Relaxed structures from a DFT study of MoNF2 adsorbed on Mo/N-terminated β-Mo2N(001)

They can include metastable forms and reference structures, such as a clean host or a free molecule. Learned potentials proposed many of the starting structures, and made any amorphous part.

A slab (F2Mo73N37), relaxed in rev-vdW-DF2 with the first 72 atoms held:
112
Lattice="12.0037 0 0 -3.0009 9.0027 0 0 0 27.5" pbc="T T F"
Mo 1.511 1.5 6
Mo 7.512 1.5 6
Mo -1.49 4.501 6
Mo 4.511 4.501 6
Mo 1.51 7.502 6
Mo 7.512 7.502 6
N 0.01 0 6.094
N 6.012 0 6.094
N 3.011 3.001 6.094
N 9.013 3.001 6.094
N 0.01 6.002 6.094
N 6.012 6.002 6.094
Mo 4.511 1.5 6.189
Mo 10.513 1.5 6.189
Mo 1.511 4.501 6.189
Mo 7.512 4.501 6.189
Mo -1.49 7.502 6.189
Mo 4.511 7.502 6.189
Mo 3.011 0 7.997
Mo 9.013 0 7.997
Mo 0.01 3.001 7.997
Mo 6.012 3.001 7.997
Mo 3.011 6.002 7.997
Mo 9.013 6.002 7.997
N 1.511 1.5 8.091
N 7.512 1.5 8.091
N -1.49 4.501 8.091
N 4.511 4.501 8.091
N 1.51 7.502 8.091
N 7.512 7.502 8.091
Mo 0.01 0 8.185
Mo 6.012 0 8.185
Mo 3.011 3.001 8.185
Mo 9.013 3.001 8.185
Mo 0.01 6.002 8.185
Mo 6.012 6.002 8.185
Mo 4.511 1.5 9.993
Mo 10.513 1.5 9.993
Mo 1.511 4.501 9.993
Mo 7.512 4.501 9.993
Mo -1.49 7.502 9.993
Mo 4.511 7.502 9.993
N 3.011 0 10.088
N 9.013 0 10.088
N 0.01 3.001 10.088
N 6.012 3.001 10.088
N 3.011 6.002 10.088
N 9.013 6.002 10.088
Mo 1.511 1.5 10.182
Mo 7.512 1.5 10.182
Mo -1.49 4.501 10.182
Mo 4.511 4.501 10.182
Mo 1.51 7.502 10.182
Mo 7.512 7.502 10.182
Mo 0.01 0 11.99
Mo 6.012 0 11.99
Mo 3.011 3.001 11.99
Mo 9.013 3.001 11.99
Mo 0.01 6.002 11.99
Mo 6.012 6.002 11.99
N 4.511 1.5 12.084
N 10.513 1.5 12.084
N 1.511 4.501 12.084
N 7.512 4.501 12.084
N -1.49 7.502 12.084
N 4.511 7.502 12.084
Mo 3.011 0 12.178
Mo 9.013 0 12.178
Mo 0.01 3.001 12.178
Mo 6.012 3.001 12.178
Mo 3.011 6.002 12.178
Mo 9.013 6.002 12.178
N 3.006 2.988 14.025
N 9.015 3.001 14.043
N -0.001 0.011 14.063
Mo -1.472 4.487 14.076
Mo 4.51 4.475 14.106
N 0.003 6.012 14.07
N 6.007 5.996 14.052
N 3.026 8.989 14.063
Mo 1.514 1.525 14.155
Mo 7.53 1.5 14.166
Mo 1.48 7.483 14.174
Mo 7.487 7.53 14.161
Mo 4.572 7.551 14.234
Mo 4.521 1.462 14.252
Mo 10.479 1.477 14.254
Mo 1.499 4.472 14.252
Mo 7.504 4.497 14.251
Mo -1.473 7.528 14.264
Mo 8.977 6.03 15.944
Mo 9.009 0.008 15.986
Mo 6.027 3.002 15.965
Mo 8.948 2.961 16.041
Mo 3.005 5.959 16.046
Mo 6.067 6.024 16.045
Mo -0.005 8.993 15.993
Mo 3.01 8.998 16.05
Mo 3.02 2.981 16.091
Mo 0.044 3.144 16.114
N 10.35 4.537 16.128
Mo 0.128 5.947 16.139
Mo -2.985 8.999 16.055
N 4.614 4.496 16.227
N 1.493 1.486 16.296
N 1.506 7.573 16.334
N 7.491 1.463 16.363
N 7.503 7.551 16.358
N 0.323 4.553 17.664
Mo 2.089 4.65 18.003
F 3.207 2.968 18.218
F 2.707 5.299 19.678

A slab (F2Mo73N37), relaxed in rev-vdW-DF2 with the first 72 atoms held:
112
Lattice="12.0037 0 0 -3.0009 9.0027 0 0 0 27.5" pbc="T T F"
Mo 1.511 1.5 6
Mo 7.512 1.5 6
Mo -1.49 4.501 6
Mo 4.511 4.501 6
Mo 1.51 7.502 6
Mo 7.512 7.502 6
N 0.01 0 6.094
N 6.012 0 6.094
N 3.011 3.001 6.094
N 9.013 3.001 6.094
N 0.01 6.002 6.094
N 6.012 6.002 6.094
Mo 4.511 1.5 6.189
Mo 10.513 1.5 6.189
Mo 1.511 4.501 6.189
Mo 7.512 4.501 6.189
Mo -1.49 7.502 6.189
Mo 4.511 7.502 6.189
Mo 3.011 0 7.997
Mo 9.013 0 7.997
Mo 0.01 3.001 7.997
Mo 6.012 3.001 7.997
Mo 3.011 6.002 7.997
Mo 9.013 6.002 7.997
N 1.511 1.5 8.091
N 7.512 1.5 8.091
N -1.49 4.501 8.091
N 4.511 4.501 8.091
N 1.51 7.502 8.091
N 7.512 7.502 8.091
Mo 0.01 0 8.185
Mo 6.012 0 8.185
Mo 3.011 3.001 8.185
Mo 9.013 3.001 8.185
Mo 0.01 6.002 8.185
Mo 6.012 6.002 8.185
Mo 4.511 1.5 9.993
Mo 10.513 1.5 9.993
Mo 1.511 4.501 9.993
Mo 7.512 4.501 9.993
Mo -1.49 7.502 9.993
Mo 4.511 7.502 9.993
N 3.011 0 10.088
N 9.013 0 10.088
N 0.01 3.001 10.088
N 6.012 3.001 10.088
N 3.011 6.002 10.088
N 9.013 6.002 10.088
Mo 1.511 1.5 10.182
Mo 7.512 1.5 10.182
Mo -1.49 4.501 10.182
Mo 4.511 4.501 10.182
Mo 1.51 7.502 10.182
Mo 7.512 7.502 10.182
Mo 0.01 0 11.99
Mo 6.012 0 11.99
Mo 3.011 3.001 11.99
Mo 9.013 3.001 11.99
Mo 0.01 6.002 11.99
Mo 6.012 6.002 11.99
N 4.511 1.5 12.084
N 10.513 1.5 12.084
N 1.511 4.501 12.084
N 7.512 4.501 12.084
N -1.49 7.502 12.084
N 4.511 7.502 12.084
Mo 3.011 0 12.179
Mo 9.013 0 12.179
Mo 0.01 3.001 12.179
Mo 6.012 3.001 12.179
Mo 3.011 6.002 12.179
Mo 9.013 6.002 12.179
N 0.006 0 14.05
N -0.006 6.015 14.046
Mo 1.513 1.521 14.117
N 3.001 3.004 14.053
N 9.014 2.995 14.058
N 6.021 5.987 14.055
Mo 1.53 7.506 14.123
N 3.014 8.993 14.052
Mo 4.537 1.525 14.236
Mo 7.498 1.482 14.152
Mo 4.501 4.477 14.15
Mo 10.498 4.513 14.157
Mo -1.535 7.47 14.246
Mo 7.517 7.501 14.161
Mo 10.512 1.5 14.262
Mo 1.51 4.526 14.251
Mo 7.544 4.523 14.255
Mo 4.517 7.482 14.252
Mo 9.01 0.003 15.973
Mo -0.008 2.999 15.965
Mo 5.991 2.967 16.022
Mo 0.004 5.974 16.036
Mo 3.008 5.982 15.964
Mo 6.027 6.026 16.047
Mo 9.005 6.002 15.978
Mo 8.988 8.99 16.043
Mo 3.018 0.013 16.063
Mo 5.969 0.094 16.125
Mo 3.116 2.965 16.126
Mo 9.038 3.022 16.055
N 1.446 1.546 16.222
N 1.545 7.441 16.231
N 7.567 1.517 16.281
N -1.502 4.524 16.348
N 4.553 4.538 16.285
N 7.515 7.505 16.349
Mo 4.346 1.336 18.048
N 3.118 0.12 18.092
F 5.986 0.158 18.262
F 3.176 2.983 18.261

A slab (F2Mo73N37), relaxed in rev-vdW-DF2 with the first 72 atoms held:
112
Lattice="12.0037 0 0 -3.0009 9.0027 0 0 0 27.5" pbc="T T F"
Mo 1.511 1.5 6
Mo 7.512 1.5 6
Mo -1.49 4.501 6
Mo 4.511 4.501 6
Mo 1.51 7.502 6
Mo 7.512 7.502 6
N 0.01 0 6.094
N 6.012 0 6.094
N 3.011 3.001 6.094
N 9.013 3.001 6.094
N 0.01 6.002 6.094
N 6.012 6.002 6.094
Mo 4.511 1.5 6.189
Mo 10.513 1.5 6.189
Mo 1.511 4.501 6.189
Mo 7.512 4.501 6.189
Mo -1.49 7.502 6.189
Mo 4.511 7.502 6.189
Mo 3.011 0 7.997
Mo 9.013 0 7.997
Mo 0.01 3.001 7.997
Mo 6.012 3.001 7.997
Mo 3.011 6.002 7.997
Mo 9.013 6.002 7.997
N 1.511 1.5 8.091
N 7.512 1.5 8.091
N -1.49 4.501 8.091
N 4.511 4.501 8.091
N 1.51 7.502 8.091
N 7.512 7.502 8.091
Mo 0.01 0 8.185
Mo 6.012 0 8.185
Mo 3.011 3.001 8.185
Mo 9.013 3.001 8.185
Mo 0.01 6.002 8.185
Mo 6.012 6.002 8.185
Mo 4.511 1.5 9.993
Mo 10.513 1.5 9.993
Mo 1.511 4.501 9.993
Mo 7.512 4.501 9.993
Mo -1.49 7.502 9.993
Mo 4.511 7.502 9.993
N 3.011 0 10.088
N 9.013 0 10.088
N 0.01 3.001 10.088
N 6.012 3.001 10.088
N 3.011 6.002 10.088
N 9.013 6.002 10.088
Mo 1.511 1.5 10.182
Mo 7.512 1.5 10.182
Mo -1.49 4.501 10.182
Mo 4.511 4.501 10.182
Mo 1.51 7.502 10.182
Mo 7.512 7.502 10.182
Mo 0.01 0 11.99
Mo 6.012 0 11.99
Mo 3.011 3.001 11.99
Mo 9.013 3.001 11.99
Mo 0.01 6.002 11.99
Mo 6.012 6.002 11.99
N 4.511 1.5 12.084
N 10.513 1.5 12.084
N 1.511 4.501 12.084
N 7.512 4.501 12.084
N -1.49 7.502 12.084
N 4.511 7.502 12.084
Mo 3.011 0 12.178
Mo 9.013 0 12.178
Mo 0.01 3.001 12.178
Mo 6.012 3.001 12.178
Mo 3.011 6.002 12.178
Mo 9.013 6.002 12.178
N 0.015 0.012 14.025
N 6.01 0.001 14.043
N 3.022 2.99 14.064
N 8.999 3.014 14.063
N 0.018 5.992 14.07
N 6.016 6.007 14.052
Mo 1.49 7.519 14.073
Mo 7.513 7.528 14.104
Mo 1.506 1.476 14.155
Mo 7.495 1.501 14.166
Mo -1.46 4.521 14.175
Mo 4.537 4.473 14.161
Mo 7.452 4.452 14.234
Mo 4.546 1.524 14.254
Mo 10.504 1.539 14.252
Mo 1.492 4.475 14.264
Mo -1.478 7.532 14.252
Mo 4.522 7.509 14.251
Mo 3.047 5.974 15.942
Mo 6.078 0.039 16.041
Mo 0.026 3.011 15.994
Mo 6.016 2.993 15.986
Mo 5.955 5.979 16.045
Mo 9.018 6.045 16.047
Mo 5.997 9.001 15.965
Mo 0.002 0.019 16.091
Mo 3.007 3.004 16.056
Mo 9.014 3.005 16.05
Mo -0.109 6.053 16.139
N 1.673 7.467 16.126
Mo -0.023 8.859 16.116
N 7.412 7.508 16.225
N 1.529 1.514 16.297
N 10.517 4.429 16.334
N 7.533 1.537 16.364
N 4.521 4.452 16.359
N -0.304 7.447 17.663
Mo -2.07 7.351 18.003
F 11.816 0.029 18.218
F 9.316 6.699 19.677

A slab (F2Mo73N37), relaxed in rev-vdW-DF2 with the first 72 atoms held:
112
Lattice="12.0037 0 0 -3.0009 9.0027 0 0 0 27.5" pbc="T T F"
Mo 1.511 1.5 6
Mo 7.512 1.5 6
Mo -1.49 4.501 6
Mo 4.511 4.501 6
Mo 1.51 7.502 6
Mo 7.512 7.502 6
N 0.01 0 6.094
N 6.012 0 6.094
N 3.011 3.001 6.094
N 9.013 3.001 6.094
N 0.01 6.002 6.094
N 6.012 6.002 6.094
Mo 4.511 1.5 6.189
Mo 10.513 1.5 6.189
Mo 1.511 4.501 6.189
Mo 7.512 4.501 6.189
Mo -1.49 7.502 6.189
Mo 4.511 7.502 6.189
Mo 3.011 0 7.997
Mo 9.013 0 7.997
Mo 0.01 3.001 7.997
Mo 6.012 3.001 7.997
Mo 3.011 6.002 7.997
Mo 9.013 6.002 7.997
N 1.511 1.5 8.091
N 7.512 1.5 8.091
N -1.49 4.501 8.091
N 4.511 4.501 8.091
N 1.51 7.502 8.091
N 7.512 7.502 8.091
Mo 0.01 0 8.185
Mo 6.012 0 8.185
Mo 3.011 3.001 8.185
Mo 9.013 3.001 8.185
Mo 0.01 6.002 8.185
Mo 6.012 6.002 8.185
Mo 4.511 1.5 9.993
Mo 10.513 1.5 9.993
Mo 1.511 4.501 9.993
Mo 7.512 4.501 9.993
Mo -1.49 7.502 9.993
Mo 4.511 7.502 9.993
N 3.011 0 10.088
N 9.013 0 10.088
N 0.01 3.001 10.088
N 6.012 3.001 10.088
N 3.011 6.002 10.088
N 9.013 6.002 10.088
Mo 1.511 1.5 10.182
Mo 7.512 1.5 10.182
Mo -1.49 4.501 10.182
Mo 4.511 4.501 10.182
Mo 1.51 7.502 10.182
Mo 7.512 7.502 10.182
Mo 0.01 0 11.99
Mo 6.012 0 11.99
Mo 3.011 3.001 11.99
Mo 9.013 3.001 11.99
Mo 0.01 6.002 11.99
Mo 6.012 6.002 11.99
N 4.511 1.5 12.084
N 10.513 1.5 12.084
N 1.511 4.501 12.084
N 7.512 4.501 12.084
N -1.49 7.502 12.084
N 4.511 7.502 12.084
Mo 3.011 0 12.178
Mo 9.013 0 12.178
Mo 0.01 3.001 12.178
Mo 6.012 3.001 12.178
Mo 3.011 6.002 12.178
Mo 9.013 6.002 12.178
N -0.004 0.014 14.047
Mo 1.533 1.503 14.124
N 3.014 2.992 14.051
N 9.011 3.002 14.05
Mo -1.486 4.523 14.12
Mo 4.498 4.483 14.15
N 0.002 6.006 14.051
N 6.015 5.996 14.058
Mo 1.503 7.478 14.148
N 3.022 8.99 14.054
Mo 7.519 1.497 14.161
Mo 10.468 1.468 14.246
Mo 1.537 4.527 14.236
Mo 7.499 7.512 14.157
Mo 4.516 1.48 14.252
Mo 7.511 4.503 14.263
Mo -1.491 7.527 14.251
Mo 4.542 7.524 14.255
Mo 6.025 0.025 16.046
Mo 9.006 0.001 15.978
Mo 6.009 3.004 15.972
Mo 8.985 2.989 16.043
Mo 2.989 5.967 16.023
Mo 8.995 6 15.965
Mo 0.007 8.983 15.965
Mo 9.004 8.976 16.037
Mo 0.018 3.014 16.063
Mo 2.968 3.094 16.125
Mo 0.112 5.965 16.126
Mo 6.035 6.025 16.055
N 1.546 1.438 16.232
N 10.448 4.545 16.224
N 7.514 1.502 16.349
N 4.565 4.517 16.278
N 1.55 7.537 16.283
N 7.5 7.525 16.348
Mo 1.345 4.337 18.048
N 0.119 3.121 18.091
F 2.988 3.16 18.261
F 0.171 5.984 18.259

A slab (F2Mo73N37), relaxed in rev-vdW-DF2 with the first 72 atoms held:
112
Lattice="12.0037 0 0 -3.0009 9.0027 0 0 0 27.5" pbc="T T F"
Mo 1.511 1.5 6
Mo 7.512 1.5 6
Mo -1.49 4.501 6
Mo 4.511 4.501 6
Mo 1.51 7.502 6
Mo 7.512 7.502 6
N 0.01 0 6.094
N 6.012 0 6.094
N 3.011 3.001 6.094
N 9.013 3.001 6.094
N 0.01 6.002 6.094
N 6.012 6.002 6.094
Mo 4.511 1.5 6.189
Mo 10.513 1.5 6.189
Mo 1.511 4.501 6.189
Mo 7.512 4.501 6.189
Mo -1.49 7.502 6.189
Mo 4.511 7.502 6.189
Mo 3.011 0 7.997
Mo 9.013 0 7.997
Mo 0.01 3.001 7.997
Mo 6.012 3.001 7.997
Mo 3.011 6.002 7.997
Mo 9.013 6.002 7.997
N 1.511 1.5 8.091
N 7.512 1.5 8.091
N -1.49 4.501 8.091
N 4.511 4.501 8.091
N 1.51 7.502 8.091
N 7.512 7.502 8.091
Mo 0.01 0 8.185
Mo 6.012 0 8.185
Mo 3.011 3.001 8.185
Mo 9.013 3.001 8.185
Mo 0.01 6.002 8.185
Mo 6.012 6.002 8.185
Mo 4.511 1.5 9.993
Mo 10.513 1.5 9.993
Mo 1.511 4.501 9.993
Mo 7.512 4.501 9.993
Mo -1.49 7.502 9.993
Mo 4.511 7.502 9.993
N 3.011 0 10.088
N 9.013 0 10.088
N 0.01 3.001 10.088
N 6.012 3.001 10.088
N 3.011 6.002 10.088
N 9.013 6.002 10.088
Mo 1.511 1.5 10.182
Mo 7.512 1.5 10.182
Mo -1.49 4.501 10.182
Mo 4.511 4.501 10.182
Mo 1.51 7.502 10.182
Mo 7.512 7.502 10.182
Mo 0.01 0 11.99
Mo 6.012 0 11.99
Mo 3.011 3.001 11.99
Mo 9.013 3.001 11.99
Mo 0.01 6.002 11.99
Mo 6.012 6.002 11.99
N 4.511 1.5 12.084
N 10.513 1.5 12.084
N 1.511 4.501 12.084
N 7.512 4.501 12.084
N -1.49 7.502 12.084
N 4.511 7.502 12.084
Mo 3.011 0 12.178
Mo 9.013 0 12.178
Mo 0.01 3.001 12.178
Mo 6.012 3.001 12.178
Mo 3.011 6.002 12.178
Mo 9.013 6.002 12.178
N 3.021 3.005 14.046
N 0.009 6.002 14.044
N 6.011 6.015 14.025
N 5.999 0.015 14.058
N 9.018 2.991 14.077
Mo 4.523 4.522 14.132
Mo 10.496 4.511 14.076
N -2.978 8.995 14.062
Mo 1.535 1.476 14.159
Mo 4.465 1.466 14.245
Mo 7.537 1.527 14.183
Mo 1.519 4.506 14.246
Mo 7.511 4.513 14.247
Mo -1.454 7.528 14.25
Mo 1.502 7.504 14.164
Mo 7.518 7.466 14.158
Mo 10.489 1.478 14.265
Mo 4.513 7.529 14.254
Mo 0.036 2.969 15.947
Mo 9.005 0.005 16
Mo 2.935 2.998 16.039
Mo 5.958 2.987 16.018
Mo 0.089 6.042 16.041
Mo 3.002 6.002 15.975
Mo 0.005 8.992 15.978
Mo 3.027 8.988 16.043
Mo -0.002 0.012 16.052
N -1.323 4.488 16.127
Mo 8.97 5.884 16.1
Mo 6.088 5.99 16.132
Mo 8.938 3.101 16.157
N 4.418 4.514 16.239
N 7.518 1.467 16.324
N 7.524 7.553 16.309
N 1.521 1.457 16.354
N 1.536 7.544 16.359
N 8.754 4.52 17.701
Mo 6.999 4.595 18.05
F 5.831 2.96 18.153
F 6.465 5.197 19.766
